Relaxed structures: amorphous Ti77Hf23 oxide

A learned potential made each cell by melting and quenching, and DFT then relaxed it at 0 K.

A cell of the glass, with its volume free (Hf8O68Ti26), relaxed in r2SCAN+rVV10:
102
Lattice="10.4374 0 0 0 10.4374 0 0 0 10.4374" pbc="T T T"
O 5.225 0.751 0.046
O 8.598 4.267 0.33
O 10.095 0.068 0.523
O 7.556 0.821 0.522
O 10.043 6.412 0.457
O 1.609 4.713 0.594
Ti 0.453 1.647 0.945
O 4.086 9.09 1.048
O 3.708 6.361 1.098
O 2.066 0.195 1.171
Ti 8.549 9.818 1.154
Ti 4.942 4.778 1.492
O 5.982 3.188 1.585
Ti 5.513 8.009 1.565
Ti 6.006 1.395 1.74
Hf 2.531 8.014 1.849
O 9.499 2.286 1.909
O 1.792 2.465 2.105
Ti 8.692 3.921 2.13
O 0.472 8.397 2.077
O 6.699 9.316 2.11
O 5.981 6.054 2.188
Ti 10.189 6.583 2.436
O 4.349 1.063 2.498
O 8.455 5.955 2.519
Ti 1.83 4.432 2.566
O 10.375 4.587 2.577
O 1.688 6.305 2.81
Ti 2.631 0.933 2.91
O 3.783 4.237 2.878
O 8.985 9.796 3.11
O 4.236 7.8 3.166
O 6.974 1.226 3.343
O 7.524 3.835 3.637
O 2.364 9.428 3.593
O 0.633 0.831 3.841
Ti 0.251 9.31 3.766
Hf 7.049 5.958 4
O 9.863 7.512 4.089
O 6.633 7.816 4.325
Hf 7.234 9.723 4.279
O 1.771 3.831 4.366
Ti 3.937 8.786 4.627
O 2.965 1.701 4.66
Ti 7.263 2.444 4.865
Hf 3.857 3.68 4.869
Ti 0.862 2.224 5.004
O 9.676 3.101 5.045
O 5.467 5.165 4.994
O 5.247 10.075 4.984
O 5.448 2.362 5.246
O 7.944 0.862 5.616
O 8.423 5.952 5.6
O 0.423 9.066 5.636
O 3.813 7.495 5.849
Ti 9.482 7.499 6.002
O 8.253 8.91 6.014
O 3.23 5.066 6.136
O 0.363 6.031 6.243
Ti 4.393 1 6.276
Ti 9.525 4.459 6.347
O 7.674 3.611 6.406
O 3.144 9.909 6.464
O 0.779 1.272 6.621
Hf 5.064 5.97 6.841
O 0.842 3.755 6.947
O 3.342 2.389 7.021
Ti 1.8 5.383 7.239
Ti 1.229 9.897 7.198
Ti 8.527 0.083 7.308
O 5.301 4.032 7.436
O 5.573 7.865 7.527
Ti 3.641 8.331 7.689
O 5.345 1.079 7.771
O 1.657 8.227 7.876
O 9.148 7.326 7.981
O 10 9.76 8.121
O 8.174 1.642 8.214
Ti 7.285 3.966 8.17
O 9.162 4.441 8.25
O 6.822 5.775 8.161
O 3.474 6.457 8.231
Hf 1.667 2.311 8.295
O 7.235 9.785 8.406
O 2.626 4.176 8.63
O 1.848 0.326 8.814
Ti 4.424 3.194 8.815
Hf 7.207 7.721 8.775
O 0.878 5.923 8.874
O 4.013 9.383 9.018
Ti 6.664 1.012 9.23
O 6.305 2.92 9.384
Hf 0.095 7.878 9.423
O 3.248 2.033 9.732
O 0.362 2.749 9.862
Ti 10.213 4.719 10.004
Ti 2.757 5.776 10.006
O 4.461 4.591 10.124
Ti 3.402 0.166 10.222
O 8.649 8.488 10.331
O 6.133 7.549 10.396
O 1.933 7.613 10.384

A cell of the glass, with its volume free (Hf8O68Ti26), relaxed in r2SCAN+rVV10:
102
Lattice="10.5714 0 0 0 10.5714 0 0 0 10.5714" pbc="T T T"
O 10.418 0.336 0.026
Ti 8.842 1.304 0.184
O 5.798 4.567 0.689
Ti 2.476 3.011 0.848
O 0.909 6.576 0.919
O 3.893 6.868 0.868
O 9.407 2.728 1.13
O 6.24 9.233 1.134
Ti 1.228 10.56 1.294
O 8.629 5.273 1.387
Ti 5.556 7.623 1.38
O 2.403 9.245 1.427
O 2.078 1.49 1.717
O 6.15 2.37 1.847
O 8.36 0.42 1.902
Ti 6.395 0.301 1.979
O 3.82 3.615 2.139
O 1.268 3.933 2.118
Hf 2.281 7.413 2.061
Ti 10.03 4 2.302
Ti 5.736 3.999 2.449
O 6.385 6.399 2.558
O 8.79 8.018 2.551
O 4.735 0.324 2.752
O 0.161 10.207 2.804
Ti 8.414 6.311 2.999
O 4.504 8.023 3.127
Ti 8.772 9.721 3.159
O 2.641 5.979 3.428
O 9.967 5.591 3.479
O 7.326 4.229 3.588
O 6.881 9.862 3.576
Ti 2.929 4.196 3.694
O 1.19 7.992 3.75
O 9.733 2.919 3.858
O 4.746 4.688 4.147
Ti 4.718 9.728 4.114
Hf 5.549 6.623 4.481
O 2.871 10.149 4.523
O 2.525 2.546 4.629
Ti 1 9.748 4.668
O 7.081 1.695 4.796
Ti 8.052 3.228 4.917
Ti 1.311 6.492 4.944
O 7.617 6.624 4.855
O 9.423 9.852 4.923
O 1.41 4.603 4.964
Hf 0.474 2.898 5.448
O 0.983 0.918 5.538
O 5.307 8.343 5.484
O 4.859 0.325 5.654
Ti 3.096 1.177 5.741
O 9.199 4.405 6
O 2.696 6.826 6.032
O 4.551 2.622 6.164
O 10.502 6.597 6.178
O 1.082 8.913 6.222
O 9.229 1.991 6.293
Ti 6.097 1.574 6.367
Ti 8.716 6.421 6.417
Ti 9.007 0.175 6.468
O 5.364 5.989 6.461
O 6.913 3.36 6.721
Ti 5.005 4.269 7.036
O 7.318 0.218 7.157
O 8.667 8.143 7.209
Ti 4.917 7.928 7.286
O 3.164 4.235 7.436
O 0.544 3.169 7.535
O 2.596 1.226 7.559
Hf 1.987 7.832 7.635
O 3.543 9.124 7.584
O 10.142 10.314 7.81
Hf 8.932 3.624 7.956
O 8.049 5.603 7.957
O 6.234 8.613 8.182
O 5.538 1.424 8.388
O 1.36 5.975 8.497
Ti 1.865 4.227 8.605
O 3.864 6.845 8.591
Hf 0.707 1.206 8.749
O 5.309 4.391 8.829
Ti 9.294 8.726 8.778
O 9.33 1.9 9.011
Ti 6.493 10.31 8.981
Ti 3.686 0.59 9.123
O 0.528 8.197 9.078
O 9.89 4.801 9.507
O 7.589 3.56 9.57
O 8.198 9.882 9.627
O 2.084 0.106 9.8
O 4.836 9.995 9.776
O 1.385 2.791 9.888
Ti 4.415 5.804 9.931
Ti 0.118 6.442 9.9
O 8.963 7.223 9.931
Hf 7.757 5.516 10.119
Hf 5.824 2.752 10.207
O 2.984 4.634 10.207
O 3.915 2.058 10.349
O 6.159 6.798 10.336
O 6.866 1.035 10.547

A cell of the glass, with its volume free (Hf8O68Ti26), relaxed in r2SCAN+rVV10:
102
Lattice="10.4702 0 0 0 10.4702 0 0 0 10.4702" pbc="T T T"
Ti 3.83 6.995 0.314
Ti 9.39 7.9 0.408
O 5.321 0.851 0.486
O 10.361 6.257 0.625
O 9.773 3.851 0.776
O 0.906 0.353 0.985
O 7.688 1.641 1.026
Ti 5.993 2.557 1.252
Ti 8.58 5.072 1.311
Hf 0.719 2.408 1.354
O 8.042 7.093 1.376
O 3.372 10.119 1.374
O 6.733 9.465 1.518
O 1.446 4.632 1.73
O 3.917 5.655 1.67
O 4.717 8.044 1.659
O 2.276 7.621 1.847
O 10.436 8.397 1.982
Ti 1.747 9.44 1.952
O 7.298 4.052 2.229
Ti 5.056 10.044 2.216
Ti 0.831 6.429 2.439
O 2.343 2.184 2.574
O 4.92 3.316 2.648
Ti 7.134 8.081 2.848
O 6.223 1.185 2.948
Ti 8.264 1.316 2.901
O 9.842 2.079 2.884
Hf 3.038 4.164 2.925
O 9.657 5.557 3.03
O 8.605 10.035 2.996
O 6.15 6.499 3.109
Ti 4.158 6.895 3.135
O 1.264 10.076 3.578
Ti 6.139 4.714 3.712
O 2.225 5.946 3.693
O 5.745 8.963 3.754
O 4.178 0.341 3.924
Ti 9.886 9.05 3.906
O 8.45 7.747 4.101
O 4.426 5.232 4.193
O 0.386 7.427 4.312
Hf 2.385 1.304 4.447
O 3.361 7.914 4.534
Ti 5.645 1.569 4.691
O 2.058 3.432 4.658
O 7.83 1.678 4.857
O 7.624 5.149 4.883
Ti 9.433 5.926 4.88
O 6.094 3.344 5.131
O 9.578 3.972 5.388
Ti 1.924 6.956 5.496
O 9.674 9.952 5.456
Hf 4.535 9.281 5.567
O 3.967 2.056 5.685
O 0.809 5.491 5.768
O 2.616 10.097 5.83
O 6.097 0.246 5.907
O 0.929 1.544 5.904
Ti 7.869 3.441 5.858
Ti 0.902 3.587 6.026
O 5.663 7.709 6.146
Hf 8.098 0.295 6.602
O 9.093 6.685 6.652
Ti 1.075 10.31 6.736
O 0.88 8.305 6.856
O 8.978 2.102 7.011
O 2.838 6.827 7.058
O 7.733 8.873 7.337
Ti 3.699 2.856 7.402
O 1.984 3.57 7.486
O 4.483 9.283 7.609
O 7.468 3.916 7.672
Ti 9.564 8.165 7.728
O 4.742 4.25 7.815
Ti 6.117 7.969 7.815
O 9.784 10.158 7.806
O 6.854 6.216 7.884
Ti 8.688 5.588 8.332
O 1.842 0.114 8.406
O 0.357 6.226 8.426
O 4.104 1.552 8.515
O 9.813 4.08 8.559
Ti 1.846 7.322 8.559
O 7.445 0.988 8.656
Ti 8.558 2.555 8.729
Ti 5.937 4.951 8.982
O 8.683 7.323 9.168
Hf 4.096 10.216 9.355
O 0.399 8.467 9.495
O 5.977 9.317 9.485
Hf 0.2 0.043 9.618
O 5.142 6.513 9.605
O 3.069 8.428 9.716
O 9.796 1.802 9.817
O 2.454 6.007 9.811
Hf 0.858 4.721 9.917
O 7.828 5.053 9.997
O 1.709 2.976 10.206
O 5.769 3.558 10.292
Ti 7.123 0.008 10.37
O 8.844 9.7 10.444
